Relaxed structures: P63cm GdInO3(11-20) on P63/mmc LaSeF(10-12)

1 cell of GdInO3(11-20) on 3 of LaSeF(10-12), with [1-100] along [10-1-1]; the film is strained by +2.6% and +0.1% in the plane and −1.0% along its normal. The learned potential PET-MAD placed the film on the substrate, for up to three pairs of terminations. DFT then relaxed up to 6 Å on each side of the interface, with the rest of the substrate held and the rest of the film rigid, and the same atoms of each slab alone.

The interface (42 F, 36 Gd, 36 In, 42 La, 108 O and 42 Se atoms), relaxed in r2SCAN+rVV10:
306
Lattice="0 10.9627 0 -12.6161 0 0 0 0 50.4" pbc="T T F"
F -10.509 9.999 6.827
F -6.304 9.999 6.827
F -2.098 9.999 6.827
Se -10.516 2.071 7.292
Se -6.31 2.071 7.292
Se -2.105 2.071 7.292
La -8.41 4.221 7.335
La -4.205 4.221 7.335
La 0 4.221 7.335
Se -8.414 7.38 7.515
Se -4.208 7.38 7.515
Se -0.003 7.38 7.515
F -10.514 5.147 7.76
F -6.309 5.147 7.76
F -2.103 5.147 7.76
La -12.611 10.403 7.779
La -8.406 10.403 7.779
La -4.201 10.403 7.779
F -12.614 1.192 9.59
F -8.408 1.192 9.59
F -4.203 1.192 9.59
La -10.513 6.835 9.61
La -6.307 6.835 9.61
La -2.102 6.835 9.61
Se -10.512 9.865 10.124
Se -6.307 9.865 10.124
Se -2.102 9.865 10.124
Se -8.416 4.351 10.185
Se -4.211 4.351 10.185
Se -0.006 4.351 10.185
La -10.51 1.96 10.561
La -6.305 1.96 10.561
La -2.099 1.96 10.561
F -12.613 7.522 10.652
F -8.408 7.522 10.652
F -4.202 7.522 10.652
F -10.513 3.621 12.411
F -6.308 3.621 12.411
F -2.103 3.621 12.411
La -8.411 9.102 12.411
La -4.205 9.102 12.411
La 0 9.102 12.411
Se -8.411 1.283 12.865
Se -4.205 1.283 12.865
Se 0 1.283 12.865
Se -10.513 6.765 12.865
Se -6.308 6.765 12.865
Se -2.103 6.765 12.865
La -8.411 4.428 13.318
La -4.205 4.428 13.318
La 0 4.428 13.318
F -10.513 9.909 13.318
F -6.308 9.909 13.318
F -2.103 9.909 13.318
La -10.513 0.559 15.133
La -6.308 0.559 15.133
La -2.103 0.559 15.133
F -8.411 6.041 15.133
F -4.205 6.041 15.133
F 0 6.041 15.133
Se -10.513 3.703 15.587
Se -6.308 3.703 15.587
Se -2.103 3.703 15.587
Se -8.411 9.185 15.587
Se -4.205 9.185 15.587
Se 0 9.185 15.587
F -8.411 1.366 16.04
F -4.205 1.366 16.04
F 0 1.366 16.04
La -10.513 6.847 16.04
La -6.308 6.847 16.04
La -2.103 6.847 16.04
La -8.411 2.979 17.855
La -4.205 2.979 17.855
La 0 2.979 17.855
F -10.513 8.46 17.855
F -6.308 8.46 17.855
F -2.103 8.46 17.855
Se -10.513 0.642 18.308
Se -6.308 0.642 18.308
Se -2.103 0.642 18.308
Se -8.411 6.123 18.308
Se -4.205 6.123 18.308
Se 0 6.123 18.308
F -10.513 3.786 18.762
F -6.308 3.786 18.762
F -2.103 3.786 18.762
La -8.411 9.267 18.762
La -4.205 9.267 18.762
La 0 9.267 18.762
La -10.49 5.466 20.537
F -0.046 10.842 20.516
F -8.364 10.864 20.465
F -4.177 10.894 20.537
La -6.279 5.413 20.65
La -2.179 5.466 20.561
Se -12.578 2.977 20.864
Se -8.452 3.042 21.032
Se -10.57 8.468 20.987
Se -4.169 3.102 21.124
Se -6.242 8.543 21.089
Se -2.127 8.54 21.105
La -10.506 0.578 21.388
La -6.258 0.674 21.544
F -8.368 6.208 21.513
La -2.107 0.719 21.572
F -4.201 6.249 21.571
F -0.116 5.939 21.811
La -8.258 7.886 23.411
La -4.239 8.029 23.496
La -0.18 8.046 23.463
Se -8.475 10.866 23.482
Se -12.454 0.097 23.577
F -6.276 2.229 23.608
La -0.154 3.807 23.64
Se -4.149 0.095 23.69
F -2.051 2.422 23.707
Se -10.365 5.593 23.758
Se -6.266 5.422 23.891
La -8.379 3.074 24.036
Se -2.37 5.684 24.127
F -10.526 8.615 24.099
F -10.7 2.537 24.272
La -4.217 3.094 24.356
F -6.204 8.569 24.632
F -2.221 8.753 24.64
In -10.654 0.646 25.787
O -8.475 7.715 25.809
O -0.011 7.961 25.843
O -0.036 4.151 25.852
O -8.639 1.213 26.054
O -8.395 4.17 26.128
In -10.54 7.883 26.095
In -10.497 4.326 26.152
O -12.558 0.436 26.572
O -4.664 2.557 26.651
Gd -7.097 6.129 26.911
Gd -1.404 9.705 26.875
O -10.106 9.773 26.912
Gd -7.723 9.785 26.898
Gd -0.887 6.041 26.998
O -4.75 6.132 27.018
O -10.925 2.53 27.097
O -10.978 6.104 27.111
O -3.724 9.744 27.07
Gd -7.22 2.423 27.207
Gd -0.74 2.393 27.188
O -6.38 0.429 27.847
In -4.258 0.631 27.823
O -2.148 4.245 27.808
O -6.46 8.159 27.847
In -4.27 4.317 27.912
In -4.258 7.943 27.905
O -2.09 7.676 28.006
O -2.19 0.863 28.076
O -6.404 4.284 28.208
O -0.14 9.667 28.846
O -8.44 6.25 28.887
In -10.604 9.769 28.97
O -8.421 2.275 29.058
In -10.537 2.395 29.113
O -0.098 5.903 29.149
In -10.556 6.1 29.146
O -8.458 9.773 29.117
O -0.068 2.579 29.266
O -4.628 0.612 30.029
Gd -7.205 7.927 30.023
Gd -0.939 7.89 30.049
O -10.937 0.565 30.07
Gd -7.166 0.581 30.099
Gd -0.951 0.554 30.069
Gd -1.446 4.25 30.106
O -10.154 4.257 30.079
Gd -7.685 4.298 30.1
O -3.903 4.255 30.058
O -4.617 7.912 30.051
O -10.912 7.952 30.056
O -2.173 9.717 30.937
O -6.418 2.587 31.018
O -6.425 5.957 31.019
In -4.277 2.43 31.107
In -4.275 6.085 31.105
In -4.277 9.741 31.106
O -2.161 2.256 31.187
O -2.152 6.204 31.19
O -6.421 9.752 31.267
O -0.113 4.27 31.984
In -10.582 0.604 32.149
O -8.459 0.721 32.063
In -10.585 4.261 32.149
O -8.47 7.735 32.065
In -10.585 7.911 32.146
O -0.117 0.477 32.233
O -0.109 8.068 32.234
O -8.464 4.226 32.321
O -10.926 2.432 33.178
Gd -7.234 2.425 33.193
O -4.619 2.432 33.204
Gd -0.927 2.424 33.188
O -10.927 6.086 33.181
Gd -7.234 6.079 33.192
O -4.62 6.086 33.202
Gd -0.927 6.078 33.19
O -10.197 9.731 33.179
Gd -7.692 9.726 33.19
O -3.887 9.731 33.203
Gd -1.383 9.725 33.192
O -6.425 0.476 34.148
O -2.157 4.228 34.06
O -6.418 8.068 34.147
In -4.275 0.604 34.234
In -4.277 4.26 34.235
In -4.277 7.911 34.237
O -2.152 0.723 34.319
O -2.161 7.737 34.316
O -6.421 4.27 34.397
O -0.113 9.751 35.114
O -8.47 2.254 35.194
O -8.459 6.202 35.192
In -10.585 2.43 35.275
In -10.582 6.085 35.279
In -10.585 9.742 35.278
O -0.109 2.587 35.364
O -0.117 5.958 35.362
O -8.464 9.708 35.45
O -10.927 0.605 36.311
Gd -7.234 0.598 36.321
O -4.62 0.605 36.331
Gd -0.927 0.597 36.319
O -10.197 4.25 36.309
Gd -7.692 4.245 36.32
O -3.887 4.25 36.333
Gd -1.383 4.244 36.321
O -10.926 7.913 36.307
Gd -7.234 7.906 36.322
O -4.619 7.913 36.334
Gd -0.927 7.905 36.318
O -2.157 9.709 37.19
O -6.418 2.587 37.277
O -6.425 5.957 37.278
O -2.161 2.256 37.446
In -4.277 2.43 37.366
In -4.275 6.085 37.364
O -2.152 6.204 37.449
In -4.277 9.741 37.364
O -6.421 9.752 37.526
O -0.113 4.27 38.243
O -8.459 0.721 38.322
O -8.47 7.735 38.324
In -10.582 0.604 38.408
In -10.585 4.261 38.408
In -10.585 7.911 38.405
O -0.117 0.477 38.492
O -0.109 8.068 38.493
O -8.464 4.226 38.58
Gd -7.287 2.401 39.419
O -4.662 2.418 39.423
Gd -0.863 2.442 39.409
Gd -7.287 6.091 39.417
O -4.661 6.085 39.42
Gd -0.862 6.079 39.409
Gd -7.752 9.727 39.423
O -3.834 9.738 39.424
Gd -1.351 9.742 39.412
O -10.905 2.43 39.454
O -10.908 6.086 39.457
O -10.206 9.737 39.466
O -2.193 4.257 40.214
O -6.396 0.417 40.319
In -4.313 4.252 40.346
O -6.396 8.078 40.312
In -4.237 0.605 40.362
In -4.237 7.902 40.355
O -2.131 0.788 40.501
O -2.131 7.728 40.496
O -6.46 4.247 40.573
O -0.233 9.737 41.332
O -8.382 2.181 41.468
O -8.381 6.318 41.468
In -10.57 2.423 41.626
O -0.17 2.656 41.589
O -0.171 5.856 41.59
In -10.569 6.085 41.628
In -10.623 9.736 41.638
O -8.42 9.73 41.731
Gd -7.056 0.561 42.424
O -4.619 0.591 42.396
Gd -0.953 0.642 42.414
Gd -7.626 4.25 42.44
O -3.941 4.25 42.385
O -9.967 4.253 42.426
Gd -1.552 4.255 42.369
Gd -7.056 7.939 42.422
O -4.619 7.912 42.39
Gd -0.954 7.87 42.412
O -11.156 0.609 42.465
O -11.156 7.9 42.465
O -2.172 9.735 43.346
In -4.306 2.424 43.395
In -4.307 6.079 43.392
In -4.186 9.732 43.4
O -2.281 2.29 43.493
O -6.336 2.546 43.453
O -6.337 5.956 43.453
O -2.282 6.219 43.491
O -6.223 9.73 43.646

The strained slab of P63cm GdInO3(11-20) alone (36 Gd, 36 In and 108 O atoms), relaxed in r2SCAN+rVV10:
180
Lattice="0 10.9627 0 -12.6161 0 0 0 0 32" pbc="T T F"
O -12.523 4.253 7.039
O -0.025 0.475 7.248
O -8.595 0.744 7.199
O -8.595 7.77 7.198
O -0.026 8.033 7.247
In -10.614 0.603 7.308
In -10.49 4.254 7.301
In -10.615 7.908 7.307
O -8.482 4.257 7.356
Gd -1.327 9.735 8.24
O -10.905 2.435 8.318
Gd -7.256 2.394 8.264
O -4.836 2.423 8.256
Gd -0.753 2.461 8.265
Gd -0.754 6.045 8.264
O -10.906 6.075 8.315
Gd -7.256 6.121 8.263
O -4.835 6.092 8.257
O -10.271 9.737 8.326
Gd -7.863 9.739 8.317
O -3.675 9.738 8.294
O -2.121 4.252 8.987
O -6.46 0.372 9.123
In -4.261 0.607 9.107
In -4.311 4.257 9.097
In -4.261 7.907 9.107
O -6.459 8.143 9.125
O -2.087 0.839 9.256
O -2.087 7.667 9.258
O -6.521 4.258 9.391
O -0.145 9.73 10.129
O -8.441 2.25 10.209
O -8.441 6.271 10.205
In -10.543 2.421 10.365
O -0.074 2.6 10.392
O -0.077 5.902 10.389
In -10.544 6.09 10.361
In -10.62 9.736 10.377
O -8.505 9.74 10.495
O -10.968 0.605 11.325
Gd -7.155 0.603 11.317
O -4.594 0.606 11.286
Gd -0.966 0.609 11.312
Gd -1.449 4.247 11.307
O -10.148 4.258 11.32
Gd -7.672 4.262 11.316
O -3.903 4.256 11.277
O -10.972 7.902 11.323
Gd -7.157 7.922 11.315
O -4.588 7.911 11.288
Gd -0.97 7.889 11.311
O -2.165 9.73 12.181
O -6.412 2.587 12.261
O -6.419 5.958 12.262
In -4.269 6.086 12.348
In -4.271 9.742 12.349
O -2.155 2.256 12.431
In -4.271 2.43 12.351
O -2.146 6.205 12.433
O -6.415 9.752 12.511
O -0.107 4.271 13.228
O -8.453 0.721 13.306
O -8.464 7.735 13.308
In -10.576 0.604 13.393
In -10.579 4.261 13.392
In -10.579 7.911 13.389
O -0.112 0.477 13.477
O -0.103 8.068 13.478
O -8.459 4.227 13.564
O -10.92 2.432 14.421
Gd -7.228 2.425 14.437
O -4.613 2.432 14.448
Gd -0.922 2.424 14.432
O -10.921 6.086 14.425
Gd -7.228 6.08 14.435
O -4.614 6.087 14.445
Gd -0.921 6.079 14.433
O -10.191 9.731 14.423
Gd -7.687 9.727 14.434
O -3.882 9.732 14.447
Gd -1.377 9.726 14.435
O -2.151 4.229 15.304
O -6.419 0.476 15.392
O -6.412 8.068 15.391
In -4.269 0.604 15.477
In -4.271 4.26 15.479
In -4.271 7.912 15.48
O -2.146 0.723 15.563
O -6.415 4.271 15.64
O -2.155 7.737 15.56
O -8.464 2.254 16.438
O -8.453 6.202 16.436
O -0.107 9.752 16.358
In -10.579 2.43 16.519
In -10.576 6.086 16.522
In -10.579 9.742 16.522
O -0.103 2.587 16.607
O -0.112 5.958 16.606
O -8.459 9.708 16.694
O -10.921 0.605 17.554
Gd -7.228 0.598 17.565
O -4.614 0.605 17.575
Gd -0.921 0.597 17.563
Gd -7.687 4.245 17.563
Gd -1.377 4.245 17.565
O -10.191 4.25 17.552
O -3.882 4.25 17.576
O -10.92 7.913 17.551
Gd -7.228 7.906 17.566
O -4.613 7.914 17.577
Gd -0.922 7.906 17.561
O -2.151 9.71 18.433
O -6.412 2.587 18.52
O -6.419 5.958 18.521
In -4.271 2.43 18.61
In -4.269 6.086 18.607
In -4.271 9.742 18.608
O -2.155 2.256 18.689
O -2.146 6.205 18.692
O -6.415 9.752 18.77
O -0.107 4.271 19.487
O -8.453 0.721 19.565
O -8.464 7.735 19.567
In -10.579 7.911 19.648
O -0.112 0.477 19.735
In -10.576 0.604 19.651
In -10.579 4.261 19.651
O -0.103 8.068 19.737
O -8.459 4.227 19.823
O -10.899 2.43 20.698
Gd -7.281 2.401 20.663
O -4.656 2.418 20.667
Gd -0.857 2.443 20.653
O -10.902 6.087 20.7
Gd -7.281 6.091 20.661
O -4.655 6.085 20.664
Gd -0.856 6.079 20.652
O -10.2 9.737 20.709
Gd -7.746 9.728 20.667
O -3.829 9.738 20.668
Gd -1.345 9.743 20.656
O -2.187 4.257 21.458
O -6.39 0.418 21.563
In -4.231 0.605 21.605
In -4.307 4.253 21.589
In -4.231 7.903 21.599
O -6.39 8.078 21.556
O -2.125 0.789 21.744
O -2.125 7.728 21.739
O -6.454 4.248 21.817
O -0.227 9.738 22.576
O -8.376 2.182 22.712
O -8.375 6.318 22.712
O -0.164 2.656 22.832
O -0.165 5.856 22.834
In -10.564 2.423 22.87
In -10.563 6.086 22.872
In -10.617 9.736 22.881
O -8.414 9.73 22.975
O -4.613 0.592 23.639
O -3.935 4.25 23.629
Gd -1.546 4.255 23.612
O -4.613 7.912 23.633
O -11.15 0.61 23.708
Gd -7.05 0.562 23.668
Gd -0.947 0.643 23.658
Gd -7.62 4.25 23.684
O -9.961 4.253 23.669
O -11.15 7.9 23.709
Gd -7.05 7.939 23.665
Gd -0.948 7.87 23.656
In -4.3 2.424 24.638
In -4.301 6.08 24.636
In -4.18 9.732 24.644
O -2.166 9.735 24.589
O -2.276 2.291 24.737
O -6.33 2.546 24.696
O -6.331 5.957 24.696
O -2.276 6.219 24.735
O -6.217 9.73 24.889
